Relaxed structures from a DFT study of the CsCl-type NiAl(110) / 6.9 S atoms per nm² / CsCl-type NiAl(110) junction

They can include metastable forms and reference structures, such as a clean host or a free molecule. Learned potentials proposed many of the starting structures, and made any amorphous part.

The stack (50 Al, 50 Ni and 4 S atoms), relaxed in r2SCAN under constraints:
104
Lattice="7.0148 0 0 2.3382 8.267 0 0 0 34" pbc="T T F"
Ni 3.507 0 6.5
Al 5.846 0.827 6.5
Ni 1.169 1.653 6.5
Al 3.507 2.48 6.5
Ni 5.846 3.307 6.5
Al 1.169 4.133 6.5
Ni 3.507 4.96 6.5
Al 5.846 5.787 6.5
Ni 8.184 6.614 6.5
Al 3.507 7.44 6.5
Ni 0 0 8.525
Al 2.338 0.827 8.525
Ni 4.676 1.653 8.525
Al 7.015 2.48 8.525
Ni 2.338 3.307 8.525
Al 4.676 4.133 8.525
Ni 7.015 4.96 8.525
Al 2.338 5.787 8.525
Ni 4.676 6.614 8.525
Al 7.015 7.44 8.525
Ni 3.507 0 10.533
Ni 1.17 1.651 10.55
Ni 5.85 3.31 10.549
Ni 3.513 4.957 10.519
Ni 8.183 6.616 10.527
Al 5.851 0.83 10.558
Al 3.512 2.481 10.558
Al 1.169 4.133 10.551
Al 5.848 5.791 10.557
Al 3.51 7.443 10.553
Al 2.349 5.781 12.518
Al 7.03 7.459 12.541
Al 2.356 0.837 12.56
Ni 4.698 1.677 12.612
Al 7.011 2.491 12.574
Ni 2.332 3.309 12.597
Al 4.682 4.154 12.553
Ni 7.025 4.972 12.607
Ni 4.681 6.635 12.608
Ni 2.363 8.264 12.621
Ni 1.204 1.696 14.534
Ni 5.82 3.381 14.541
Ni 3.505 4.991 14.497
Ni 8.218 6.61 14.452
Ni 5.866 8.229 14.509
Al 5.905 0.856 14.608
Al 3.52 2.483 14.598
Al 8.168 4.093 14.616
Al 5.864 5.825 14.631
Al 3.539 7.436 14.635
S 2.084 5.546 16.27
S 4.383 0.834 16.408
S 1.018 0.714 16.533
S 5.655 4.269 16.671
Al 6.511 0.692 18.332
Al 4.201 2.379 18.306
Al 1.876 3.99 18.31
Al 6.586 5.722 18.325
Al 4.22 7.332 18.343
Ni 1.874 1.586 18.432
Ni 4.235 4.824 18.444
Ni 1.919 6.434 18.4
Ni 6.536 8.118 18.408
Ni 6.536 3.205 18.489
Ni 5.377 1.551 20.32
Ni 3.059 3.18 20.333
Ni 7.73 4.843 20.334
Ni 5.408 6.506 20.344
Ni 3.042 8.138 20.329
Al 3.046 0.711 20.381
Al 0.71 2.356 20.4
Al 5.391 4.034 20.423
Al 3.058 5.661 20.388
Al 7.743 7.323 20.367
Al 6.566 0.719 22.383
Ni 1.895 1.549 22.408
Al 4.23 2.373 22.388
Ni 6.572 3.2 22.414
Al 1.892 4.025 22.384
Ni 4.227 4.859 22.422
Al 6.571 5.682 22.39
Ni 1.89 6.505 22.392
Al 4.228 7.335 22.383
Ni 6.57 8.164 22.391
Al 3.064 0.722 24.416
Ni 5.402 1.548 24.416
Al 0.725 2.375 24.416
Ni 3.064 3.202 24.416
Al 5.402 4.028 24.416
Ni 7.74 4.855 24.416
Al 3.064 5.682 24.416
Ni 5.402 6.508 24.416
Al 7.74 7.335 24.416
Ni 3.064 8.162 24.416
Al 6.571 0.722 26.441
Ni 1.895 1.548 26.441
Al 4.233 2.375 26.441
Ni 6.571 3.202 26.441
Al 1.895 4.028 26.441
Ni 4.233 4.855 26.441
Al 6.571 5.682 26.441
Ni 1.895 6.508 26.441
Al 4.233 7.335 26.441
Ni 6.571 8.162 26.441

The stack (52 Al, 52 Ni and 4 S atoms), relaxed in r2SCAN under constraints:
108
Lattice="7.0148 0 0 2.3382 8.267 0 0 0 34" pbc="T T F"
Ni 3.507 0 6.5
Al 5.846 0.827 6.5
Ni 1.169 1.653 6.5
Al 3.507 2.48 6.5
Ni 5.846 3.307 6.5
Al 1.169 4.133 6.5
Ni 3.507 4.96 6.5
Al 5.846 5.787 6.5
Ni 8.184 6.614 6.5
Al 3.507 7.44 6.5
Ni 0 0 8.525
Al 2.338 0.827 8.525
Ni 4.676 1.653 8.525
Al 7.015 2.48 8.525
Ni 2.338 3.307 8.525
Al 4.676 4.133 8.525
Ni 7.015 4.96 8.525
Al 2.338 5.787 8.525
Ni 4.676 6.614 8.525
Al 7.015 7.44 8.525
Ni 1.178 1.655 10.51
Ni 5.855 3.315 10.499
Ni 3.508 4.957 10.539
Ni 5.849 8.264 10.546
Al 5.838 0.825 10.554
Al 3.52 2.475 10.568
Al 1.18 4.138 10.557
Al 5.847 5.788 10.557
Ni 8.169 6.612 10.563
Al 3.493 7.444 10.552
Al 2.343 0.821 12.533
Al 7.032 2.476 12.49
Al 4.695 4.118 12.531
Ni 6.962 0.023 12.614
Ni 4.703 1.62 12.641
Ni 2.367 3.3 12.618
Ni 7.035 4.974 12.618
Al 2.333 5.794 12.562
Ni 4.655 6.616 12.57
Al 6.987 7.439 12.608
Ni 5.884 3.25 14.429
Ni 1.245 1.664 14.485
Ni 3.575 4.912 14.517
Al 3.422 7.421 14.529
Al 1.191 4.148 14.564
Al 5.81 5.753 14.606
Ni 5.695 8.243 14.631
Al 3.57 2.451 14.713
Ni 8.09 6.625 14.651
Al 5.839 0.791 14.758
S 7.177 2.671 16.193
S 2.38 5.405 16.293
Ni 4.421 6.568 16.555
Al 1.694 0.698 16.659
Al 6.704 7.675 16.658
Ni 9.085 7.46 16.848
S 6.103 5.308 17.349
S 3.905 2.469 17.378
Ni 5.887 1.385 17.577
Ni 0.833 0.207 18.896
Al 3.022 5.983 18.857
Ni 5.471 6.865 18.903
Al 3.117 1.019 19.041
Al 7.669 2.629 18.962
Al 5.265 3.979 18.974
Al 7.826 7.706 19.024
Ni 2.929 3.54 19.125
Ni 7.667 5.144 19.052
Al 6.522 1.022 20.941
Ni 4.199 5.096 20.886
Ni 4.194 0.131 21.012
Ni 1.837 1.805 20.96
Ni 6.489 3.484 21.007
Al 1.817 4.329 21.025
Al 6.519 5.955 20.993
Ni 8.887 6.808 20.966
Al 4.2 7.582 20.952
Al 4.156 2.622 21.058
Ni 0.688 0.166 22.987
Al 3.013 0.99 23.017
Ni 5.37 1.825 23.007
Al 7.695 2.642 23.007
Ni 3.004 3.478 23.044
Al 5.338 4.312 23.013
Ni 7.685 5.121 23.027
Al 3.029 5.954 22.989
Ni 5.366 6.791 22.995
Al 7.711 7.604 23.016
Ni 4.188 0.17 25.03
Al 6.526 0.996 25.03
Ni 1.85 1.823 25.03
Al 4.188 2.65 25.03
Ni 6.526 3.476 25.03
Al 1.85 4.303 25.03
Ni 4.188 5.13 25.03
Al 6.526 5.956 25.03
Ni 8.865 6.783 25.03
Al 4.188 7.61 25.03
Ni 0.681 0.17 27.055
Al 3.019 0.996 27.055
Ni 5.357 1.823 27.055
Al 7.695 2.65 27.055
Ni 3.019 3.476 27.055
Al 5.357 4.303 27.055
Ni 7.695 5.13 27.055
Al 3.019 5.956 27.055
Ni 5.357 6.783 27.055
Al 7.695 7.61 27.055

The stack (52 Al, 52 Ni and 4 S atoms), relaxed in r2SCAN under constraints:
108
Lattice="7.0148 0 0 2.3382 8.267 0 0 0 34" pbc="T T F"
Ni 3.507 0 6.5
Al 5.846 0.827 6.5
Ni 1.169 1.653 6.5
Al 3.507 2.48 6.5
Ni 5.846 3.307 6.5
Al 1.169 4.133 6.5
Ni 3.507 4.96 6.5
Al 5.846 5.787 6.5
Ni 8.184 6.614 6.5
Al 3.507 7.44 6.5
Ni 0 0 8.525
Al 2.338 0.827 8.525
Ni 4.676 1.653 8.525
Al 7.015 2.48 8.525
Ni 2.338 3.307 8.525
Al 4.676 4.133 8.525
Ni 7.015 4.96 8.525
Al 2.338 5.787 8.525
Ni 4.676 6.614 8.525
Al 7.015 7.44 8.525
Al 5.839 0.831 10.538
Ni 1.171 1.663 10.536
Ni 5.847 3.303 10.536
Ni 3.505 4.959 10.543
Ni 8.182 6.614 10.527
Al 3.508 7.438 10.546
Ni 5.844 8.264 10.534
Al 3.51 2.48 10.557
Al 8.179 4.139 10.567
Al 5.848 5.779 10.564
Ni 6.99 0.021 12.541
Al 2.336 0.822 12.54
Al 7 7.437 12.55
Ni 4.692 1.629 12.609
Al 7.026 2.48 12.567
Ni 2.345 3.314 12.611
Al 4.692 4.118 12.556
Al 2.318 5.795 12.557
Ni 4.668 6.599 12.605
Ni 7.013 4.957 12.668
Ni 1.218 1.631 14.537
Ni 5.889 3.301 14.539
Ni 3.52 4.949 14.49
Ni 8.098 6.641 14.537
Al 3.452 7.44 14.503
Ni 3.482 0 14.571
Al 3.549 2.448 14.583
Al 1.206 4.134 14.648
Al 5.901 0.822 14.653
Al 5.798 5.799 14.658
Al 2.108 0.366 16.669
S 1.496 2.585 16.669
S 5.352 2.636 16.666
Ni 3.383 3.644 16.669
S 3.99 5.708 16.67
S 7.667 5.652 16.666
Ni 2.351 7.297 16.669
Al 6.951 7.901 16.668
Al 5.898 0.818 18.685
Al 1.201 4.13 18.688
Al 5.793 5.795 18.678
Ni 1.215 1.626 18.8
Al 3.545 2.445 18.754
Ni 5.884 3.297 18.796
Ni 3.516 4.946 18.848
Ni 8.094 6.636 18.798
Al 3.45 7.436 18.834
Ni 5.819 8.264 18.765
Ni 4.688 1.625 20.728
Ni 2.341 3.31 20.726
Ni 7.009 4.953 20.668
Ni 4.664 6.595 20.732
Ni 6.987 0.017 20.796
Al 2.333 0.818 20.796
Al 7.022 2.476 20.769
Al 4.687 4.114 20.78
Al 2.314 5.791 20.779
Al 6.997 7.433 20.786
Al 5.834 0.826 22.799
Ni 1.166 1.657 22.8
Al 3.505 2.474 22.78
Ni 5.841 3.297 22.8
Al 8.174 4.133 22.77
Ni 3.5 4.953 22.794
Al 5.843 5.774 22.773
Ni 8.177 6.609 22.809
Al 3.504 7.432 22.79
Ni 5.839 8.258 22.803
Al 2.333 0.82 24.812
Ni 4.671 1.647 24.812
Al 7.009 2.474 24.812
Ni 2.333 3.3 24.812
Al 4.671 4.127 24.812
Ni 7.009 4.954 24.812
Al 2.333 5.78 24.812
Ni 4.671 6.607 24.812
Al 7.009 7.434 24.812
Ni 9.347 8.26 24.812
Al 5.84 0.82 26.837
Ni 1.163 1.647 26.837
Al 3.502 2.474 26.837
Ni 5.84 3.3 26.837
Al 8.178 4.127 26.837
Ni 3.502 4.954 26.837
Al 5.84 5.78 26.837
Ni 8.178 6.607 26.837
Al 3.502 7.434 26.837
Ni 5.84 8.26 26.837

The stack (49 Al, 49 Ni and 4 S atoms), relaxed in r2SCAN under constraints:
102
Lattice="7.0148 0 0 2.3382 8.267 0 0 0 34" pbc="T T F"
Ni 3.507 0 6.5
Al 5.846 0.827 6.5
Ni 1.169 1.653 6.5
Al 3.507 2.48 6.5
Ni 5.846 3.307 6.5
Al 1.169 4.133 6.5
Ni 3.507 4.96 6.5
Al 5.846 5.787 6.5
Ni 8.184 6.614 6.5
Al 3.507 7.44 6.5
Ni 0 0 8.525
Al 2.338 0.827 8.525
Ni 4.676 1.653 8.525
Al 7.015 2.48 8.525
Ni 2.338 3.307 8.525
Al 4.676 4.133 8.525
Ni 7.015 4.96 8.525
Al 2.338 5.787 8.525
Ni 4.676 6.614 8.525
Al 7.015 7.44 8.525
Al 5.834 0.835 10.545
Ni 1.165 1.643 10.545
Ni 5.854 3.327 10.521
Al 1.173 4.136 10.544
Ni 3.504 4.954 10.515
Ni 5.854 8.264 10.546
Al 3.507 2.478 10.567
Al 5.84 5.797 10.557
Ni 8.174 6.62 10.55
Al 3.519 7.434 10.552
Al 2.345 0.831 12.543
Al 7.005 2.488 12.536
Al 4.671 4.118 12.528
Al 2.345 5.815 12.532
Ni 7.019 0.037 12.555
Ni 4.691 1.62 12.632
Ni 2.305 3.353 12.625
Ni 7.002 4.953 12.587
Ni 4.706 6.596 12.645
Al 7.03 7.428 12.619
Ni 1.093 1.596 14.507
Al 3.437 2.435 14.537
Ni 5.856 3.358 14.479
Ni 3.564 4.928 14.505
Al 3.478 7.461 14.521
Ni 3.4 0.046 14.623
Al 5.814 0.743 14.643
Al 8.179 4.254 14.591
Al 5.925 5.849 14.675
S 2.13 6.14 15.914
S 4.468 3.543 16.277
Ni 7.308 7.27 16.296
S 0.819 2.792 16.389
S 3.276 0.266 16.846
Al 6.115 0.508 17.978
Ni 4.019 2.044 18.022
Al 6.541 5.572 17.979
Ni 6.425 2.964 18.128
Al 1.992 3.743 18.104
Ni 1.92 6.299 18.069
Al 4.19 7.137 18.088
Ni 4.268 4.704 18.153
Ni 7.687 4.647 19.947
Al 3.03 0.576 19.953
Al 0.674 2.164 20.018
Al 7.656 7.122 20.05
Ni 2.953 7.988 19.964
Ni 5.364 1.37 20.1
Ni 3.006 3.013 20.134
Al 5.332 3.806 20.078
Al 2.992 5.49 20.091
Ni 5.323 6.305 20.061
Ni 1.834 1.349 22.044
Ni 6.488 7.964 22.037
Al 6.507 0.518 22.064
Al 4.165 2.173 22.098
Ni 6.499 2.991 22.088
Al 1.812 3.839 22.067
Ni 4.172 4.673 22.075
Al 6.515 5.476 22.057
Ni 1.821 6.322 22.082
Al 4.152 7.157 22.053
Al 2.992 0.526 24.087
Ni 5.331 1.352 24.087
Al 0.654 2.179 24.087
Ni 2.992 3.006 24.087
Al 5.331 3.833 24.087
Ni 7.669 4.659 24.087
Al 2.992 5.486 24.087
Ni 5.331 6.313 24.087
Al 7.669 7.139 24.087
Ni 2.992 7.966 24.087
Al 6.5 0.526 26.112
Ni 1.823 1.352 26.112
Al 4.161 2.179 26.112
Ni 6.5 3.006 26.112
Al 1.823 3.833 26.112
Ni 4.161 4.659 26.112
Al 6.5 5.486 26.112
Ni 1.823 6.313 26.112
Al 4.161 7.139 26.112
Ni 6.5 7.966 26.112

One of the parted halves (25 Al, 25 Ni and 1 S atoms), relaxed in r2SCAN with the first 20 atoms held:
51
Lattice="7.0148 0 0 2.3382 8.267 0 0 0 34" pbc="T T F"
Ni 3.507 0 6.5
Al 5.846 0.827 6.5
Ni 1.169 1.653 6.5
Al 3.507 2.48 6.5
Ni 5.846 3.307 6.5
Al 1.169 4.133 6.5
Ni 3.507 4.96 6.5
Al 5.846 5.787 6.5
Ni 8.184 6.614 6.5
Al 3.507 7.44 6.5
Ni 0 0 8.525
Al 2.338 0.827 8.525
Ni 4.676 1.653 8.525
Al 7.015 2.48 8.525
Ni 2.338 3.307 8.525
Al 4.676 4.133 8.525
Ni 7.015 4.96 8.525
Al 2.338 5.787 8.525
Ni 4.676 6.614 8.525
Al 7.015 7.44 8.525
Al 5.84 0.83 10.544
Ni 1.166 1.649 10.547
Al 3.511 2.475 10.539
Ni 5.846 3.308 10.55
Al 8.182 4.14 10.539
Ni 3.511 4.967 10.548
Al 5.853 5.786 10.544
Ni 8.183 6.622 10.547
Ni 5.848 8.261 10.547
Al 3.508 7.441 10.557
Ni 2.339 3.309 12.53
Ni 6.98 0.014 12.569
Al 2.324 0.833 12.552
Ni 4.68 1.649 12.581
Al 7.012 2.49 12.551
Al 4.681 4.128 12.551
Ni 7.014 4.969 12.581
Al 2.355 5.785 12.553
Ni 4.714 6.605 12.568
Al 7.016 7.443 12.6
Ni 3.391 0.103 14.531
Ni 1.116 1.662 14.471
Ni 5.847 3.31 14.481
Ni 3.564 4.957 14.473
Ni 8.302 6.512 14.532
Al 3.484 2.521 14.649
Al 3.509 7.443 14.615
Al 5.832 0.83 14.711
Al 1.195 4.097 14.65
Al 5.862 5.79 14.709
S 7.02 7.447 16.111

One of the parted halves (27 Al, 27 Ni and 3 S atoms), relaxed in r2SCAN with the first 20 atoms held:
57
Lattice="7.0148 0 0 2.3382 8.267 0 0 0 34" pbc="T T F"
Al 3.93 0.434 24.953
Ni 6.268 1.261 24.953
Al 1.592 2.087 24.953
Ni 3.93 2.914 24.953
Al 6.268 3.741 24.953
Ni 1.592 4.568 24.953
Al 3.93 5.394 24.953
Ni 6.268 6.221 24.953
Al 8.606 7.048 24.953
Ni 3.93 7.874 24.953
Al 0.423 0.434 26.978
Ni 2.761 1.261 26.978
Al 5.099 2.087 26.978
Ni 7.437 2.914 26.978
Al 2.761 3.741 26.978
Ni 5.099 4.568 26.978
Al 7.437 5.394 26.978
Ni 2.761 6.221 26.978
Al 5.099 7.048 26.978
Ni 7.437 7.874 26.978
S 3.049 2.221 15.288
S 7.971 7.738 16.44
Al 3.895 0.784 16.819
Al 1.518 2.229 16.932
Ni 4.072 3.259 17.046
Ni 6.353 1.379 17.144
S 3.962 5.516 17.244
Al 5.081 7.058 18.778
Ni 7.447 7.821 18.752
Al 0.444 0.395 18.91
Ni 2.747 1.231 18.873
Al 5.091 2.142 18.95
Ni 7.436 2.923 18.898
Al 2.733 3.765 18.92
Ni 5.151 4.564 18.919
Al 7.458 5.363 18.861
Ni 2.744 6.199 19.021
Ni 6.236 6.229 20.813
Al 3.952 0.412 20.875
Ni 6.274 1.27 20.908
Al 1.581 2.074 20.915
Ni 3.9 2.889 20.934
Al 6.256 3.748 20.93
Ni 1.585 4.546 20.902
Al 3.934 5.375 20.946
Al 8.577 7.054 20.904
Ni 3.944 7.852 20.892
Al 0.423 0.428 22.928
Ni 2.765 1.247 22.921
Al 5.101 2.081 22.935
Ni 7.436 2.92 22.936
Al 2.753 3.738 22.944
Al 7.424 5.402 22.911
Ni 2.753 6.224 22.948
Al 5.104 7.037 22.918
Ni 7.434 7.873 22.932
Ni 5.092 4.556 22.973

One of the parted halves (27 Al, 27 Ni and 4 S atoms), relaxed in r2SCAN with the first 20 atoms held:
58
Lattice="7.0148 0 0 2.3382 8.267 0 0 0 34" pbc="T T F"
Al 3.93 0.434 24.953
Ni 6.268 1.261 24.953
Al 1.592 2.087 24.953
Ni 3.93 2.914 24.953
Al 6.268 3.741 24.953
Ni 1.592 4.568 24.953
Al 3.93 5.394 24.953
Ni 6.268 6.221 24.953
Al 8.606 7.048 24.953
Ni 3.93 7.874 24.953
Al 0.423 0.434 26.978
Ni 2.761 1.261 26.978
Al 5.099 2.087 26.978
Ni 7.437 2.914 26.978
Al 2.761 3.741 26.978
Ni 5.099 4.568 26.978
Al 7.437 5.394 26.978
Ni 2.761 6.221 26.978
Al 5.099 7.048 26.978
Ni 7.437 7.874 26.978
S 3.256 2.032 15.244
S 7.136 3.904 16.722
S 8.407 7.997 16.658
Al 4.063 0.738 16.885
Al 1.758 2.299 16.89
Ni 6.381 1.87 16.976
Ni 4.133 3.239 17.046
S 3.916 5.467 17.259
Al 0.41 0.458 18.772
Ni 2.752 1.233 18.848
Al 7.435 5.341 18.782
Al 5.061 7.05 18.761
Ni 7.424 7.774 18.809
Al 5.102 2.122 19.002
Ni 7.507 2.916 19.002
Al 2.793 3.764 18.97
Ni 5.085 4.562 18.993
Ni 2.695 6.235 19.002
Ni 6.237 6.218 20.789
Ni 3.918 7.862 20.834
Al 3.939 0.41 20.882
Ni 6.298 1.243 20.883
Al 1.604 2.068 20.933
Al 6.269 3.743 20.947
Ni 1.574 4.572 20.877
Al 8.574 7.06 20.913
Ni 3.921 2.898 20.965
Al 3.92 5.398 20.954
Al 0.43 0.425 22.922
Ni 2.775 1.251 22.934
Al 5.115 2.074 22.933
Ni 7.443 2.919 22.95
Al 2.748 3.744 22.943
Al 7.42 5.403 22.911
Ni 2.743 6.22 22.944
Al 5.096 7.043 22.901
Ni 7.43 7.874 22.934
Ni 5.092 4.56 22.97

One of the parted halves (25 Al, 25 Ni and 2 S atoms), relaxed in r2SCAN with the first 20 atoms held:
52
Lattice="7.0148 0 0 2.3382 8.267 0 0 0 34" pbc="T T F"
Ni 3.507 0 6.5
Al 5.846 0.827 6.5
Ni 1.169 1.653 6.5
Al 3.507 2.48 6.5
Ni 5.846 3.307 6.5
Al 1.169 4.133 6.5
Ni 3.507 4.96 6.5
Al 5.846 5.787 6.5
Ni 8.184 6.614 6.5
Al 3.507 7.44 6.5
Ni 0 0 8.525
Al 2.338 0.827 8.525
Ni 4.676 1.653 8.525
Al 7.015 2.48 8.525
Ni 2.338 3.307 8.525
Al 4.676 4.133 8.525
Ni 7.015 4.96 8.525
Al 2.338 5.787 8.525
Ni 4.676 6.614 8.525
Al 7.015 7.44 8.525
Ni 3.508 0.001 10.55
Al 5.856 0.82 10.543
Ni 1.174 1.663 10.543
Ni 5.849 3.308 10.541
Al 1.17 4.135 10.547
Ni 3.505 4.962 10.542
Ni 8.182 6.606 10.544
Al 3.499 7.449 10.543
Al 3.507 2.487 10.557
Al 5.847 5.783 10.558
Al 2.346 0.836 12.542
Al 4.679 4.135 12.54
Al 7.009 7.436 12.541
Ni 0.002 0.002 12.612
Ni 4.715 1.641 12.55
Al 7.024 2.474 12.568
Ni 2.303 3.329 12.604
Ni 7.055 4.944 12.604
Al 2.333 5.798 12.571
Ni 4.64 6.63 12.555
Ni 3.509 0.003 14.466
Ni 1.258 1.565 14.536
Ni 5.818 3.367 14.502
Ni 3.541 4.893 14.5
Ni 8.087 6.705 14.538
Al 3.535 2.453 14.585
Al 5.82 5.816 14.585
Al 5.837 0.866 14.69
Al 3.519 7.406 14.697
Al 1.174 4.141 14.767
S 7.059 2.52 16.158
S 2.326 5.786 16.153

One of the parted halves (27 Al, 27 Ni and 2 S atoms), relaxed in r2SCAN with the first 20 atoms held:
56
Lattice="7.0148 0 0 2.3382 8.267 0 0 0 34" pbc="T T F"
Al 3.93 0.434 24.953
Ni 6.268 1.261 24.953
Al 1.592 2.087 24.953
Ni 3.93 2.914 24.953
Al 6.268 3.741 24.953
Ni 1.592 4.568 24.953
Al 3.93 5.394 24.953
Ni 6.268 6.221 24.953
Al 8.606 7.048 24.953
Ni 3.93 7.874 24.953
Al 0.423 0.434 26.978
Ni 2.761 1.261 26.978
Al 5.099 2.087 26.978
Ni 7.437 2.914 26.978
Al 2.761 3.741 26.978
Ni 5.099 4.568 26.978
Al 7.437 5.394 26.978
Ni 2.761 6.221 26.978
Al 5.099 7.048 26.978
Ni 7.437 7.874 26.978
S 3.154 1.904 15.328
Al 4.075 0.625 16.957
Al 1.598 2.11 16.958
Ni 4.072 3.142 17.027
Ni 6.297 1.507 17.156
S 3.908 5.379 17.221
Al 0.413 0.371 18.834
Al 7.454 5.393 18.849
Al 5.102 7.036 18.772
Ni 7.421 7.877 18.84
Ni 2.747 1.228 18.949
Ni 7.461 2.932 18.891
Al 2.735 3.763 18.897
Ni 5.157 4.555 18.899
Al 5.09 2.141 18.996
Ni 2.742 6.212 18.968
Ni 6.24 6.223 20.841
Al 3.944 0.41 20.916
Ni 6.282 1.246 20.902
Al 1.567 2.076 20.918
Ni 3.886 2.898 20.946
Al 6.264 3.745 20.922
Ni 1.596 4.551 20.901
Al 3.934 5.38 20.925
Al 8.591 7.041 20.899
Ni 3.936 7.854 20.867
Al 0.427 0.425 22.926
Ni 2.764 1.255 22.931
Al 5.104 2.083 22.932
Ni 7.436 2.92 22.938
Al 2.752 3.744 22.947
Al 7.427 5.399 22.913
Ni 2.755 6.225 22.944
Al 5.1 7.041 22.919
Ni 7.442 7.871 22.939
Ni 5.095 4.561 22.958

One of the parted halves (25 Al, 25 Ni and 1 S atoms), relaxed in r2SCAN with the first 20 atoms held:
51
Lattice="7.0148 0 0 2.3382 8.267 0 0 0 34" pbc="T T F"
Ni 3.507 0 6.5
Al 5.846 0.827 6.5
Ni 1.169 1.653 6.5
Al 3.507 2.48 6.5
Ni 5.846 3.307 6.5
Al 1.169 4.133 6.5
Ni 3.507 4.96 6.5
Al 5.846 5.787 6.5
Ni 8.184 6.614 6.5
Al 3.507 7.44 6.5
Ni 0 0 8.525
Al 2.338 0.827 8.525
Ni 4.676 1.653 8.525
Al 7.015 2.48 8.525
Ni 2.338 3.307 8.525
Al 4.676 4.133 8.525
Ni 7.015 4.96 8.525
Al 2.338 5.787 8.525
Ni 4.676 6.614 8.525
Al 7.015 7.44 8.525
Ni 3.507 0.008 10.547
Ni 1.171 1.647 10.546
Al 3.501 2.482 10.544
Ni 5.842 3.302 10.548
Al 1.172 4.128 10.539
Ni 3.507 4.961 10.55
Al 5.843 5.793 10.539
Ni 8.188 6.62 10.547
Al 3.515 7.439 10.544
Al 5.846 0.827 10.557
Ni 7.014 4.961 12.529
Al 2.339 0.827 12.6
Ni 4.641 1.665 12.568
Al 6.999 2.485 12.553
Ni 2.34 3.301 12.581
Al 4.672 4.142 12.551
Al 2.343 5.78 12.551
Ni 4.675 6.622 12.582
Al 7.031 7.437 12.552
Ni 2.376 8.256 12.569
Ni 1.056 1.758 14.531
Ni 5.791 3.316 14.472
Ni 3.509 4.961 14.481
Ni 8.239 6.608 14.472
Ni 5.964 8.169 14.531
Al 5.847 0.829 14.614
Al 8.16 4.174 14.65
Al 5.871 5.75 14.649
Al 3.493 2.481 14.71
Al 3.522 7.44 14.713
S 2.333 0.819 16.113

One of the parted halves (27 Al, 27 Ni and 3 S atoms), relaxed in r2SCAN with the first 20 atoms held:
57
Lattice="7.0148 0 0 2.3382 8.267 0 0 0 34" pbc="T T F"
Al 3.93 0.434 24.953
Ni 6.268 1.261 24.953
Al 1.592 2.087 24.953
Ni 3.93 2.914 24.953
Al 6.268 3.741 24.953
Ni 1.592 4.568 24.953
Al 3.93 5.394 24.953
Ni 6.268 6.221 24.953
Al 8.606 7.048 24.953
Ni 3.93 7.874 24.953
Al 0.423 0.434 26.978
Ni 2.761 1.261 26.978
Al 5.099 2.087 26.978
Ni 7.437 2.914 26.978
Al 2.761 3.741 26.978
Ni 5.099 4.568 26.978
Al 7.437 5.394 26.978
Ni 2.761 6.221 26.978
Al 5.099 7.048 26.978
Ni 7.437 7.874 26.978
S 3.05 2.221 15.288
S 7.972 7.739 16.438
Al 3.896 0.784 16.819
Al 1.519 2.228 16.933
Ni 4.072 3.259 17.046
Ni 6.354 1.379 17.145
S 3.961 5.516 17.244
Al 5.081 7.058 18.778
Ni 7.447 7.822 18.751
Al 0.444 0.395 18.91
Ni 2.748 1.231 18.873
Al 5.091 2.142 18.95
Ni 7.436 2.923 18.898
Al 2.733 3.765 18.92
Ni 5.151 4.565 18.918
Al 7.458 5.363 18.861
Ni 2.744 6.2 19.022
Ni 6.236 6.229 20.813
Al 3.952 0.412 20.875
Ni 6.274 1.27 20.907
Al 1.581 2.074 20.915
Ni 3.9 2.889 20.934
Al 6.256 3.749 20.93
Ni 1.585 4.547 20.903
Al 3.934 5.375 20.946
Al 8.577 7.054 20.904
Ni 3.944 7.852 20.892
Al 0.423 0.428 22.928
Ni 2.765 1.247 22.921
Al 5.101 2.081 22.935
Ni 7.436 2.92 22.936
Al 2.753 3.738 22.944
Al 7.424 5.402 22.912
Ni 2.753 6.224 22.948
Al 5.104 7.037 22.918
Ni 7.434 7.873 22.932
Ni 5.092 4.556 22.972

One of the parted halves (27 Al, 27 Ni and 4 S atoms), relaxed in r2SCAN with the first 20 atoms held:
58
Lattice="7.0148 0 0 2.3382 8.267 0 0 0 34" pbc="T T F"
Al 3.93 0.434 24.953
Ni 6.268 1.261 24.953
Al 1.592 2.087 24.953
Ni 3.93 2.914 24.953
Al 6.268 3.741 24.953
Ni 1.592 4.568 24.953
Al 3.93 5.394 24.953
Ni 6.268 6.221 24.953
Al 8.606 7.048 24.953
Ni 3.93 7.874 24.953
Al 0.423 0.434 26.978
Ni 2.761 1.261 26.978
Al 5.099 2.087 26.978
Ni 7.437 2.914 26.978
Al 2.761 3.741 26.978
Ni 5.099 4.568 26.978
Al 7.437 5.394 26.978
Ni 2.761 6.221 26.978
Al 5.099 7.048 26.978
Ni 7.437 7.874 26.978
S 3.256 2.036 15.243
S 7.133 3.906 16.723
S 8.408 7.999 16.659
Al 4.063 0.74 16.883
Al 1.759 2.302 16.89
Ni 6.382 1.873 16.975
Ni 4.136 3.242 17.045
S 3.92 5.471 17.259
Al 0.411 0.459 18.771
Ni 2.754 1.234 18.847
Al 7.436 5.343 18.782
Al 5.063 7.052 18.761
Ni 7.425 7.776 18.809
Al 5.103 2.124 19.002
Ni 7.509 2.918 19.002
Al 2.794 3.766 18.969
Ni 5.085 4.563 18.995
Ni 2.696 6.237 19.002
Ni 6.237 6.22 20.79
Ni 3.919 7.864 20.834
Al 3.94 0.411 20.882
Ni 6.299 1.245 20.883
Al 1.605 2.069 20.933
Al 6.27 3.744 20.947
Ni 1.575 4.573 20.877
Al 8.575 7.061 20.913
Ni 3.922 2.9 20.965
Al 3.92 5.4 20.955
Al 0.43 0.426 22.922
Ni 2.775 1.251 22.934
Al 5.115 2.075 22.933
Ni 7.443 2.919 22.949
Al 2.749 3.744 22.942
Al 7.42 5.403 22.911
Ni 2.744 6.221 22.944
Al 5.097 7.044 22.901
Ni 7.431 7.875 22.934
Ni 5.092 4.56 22.971
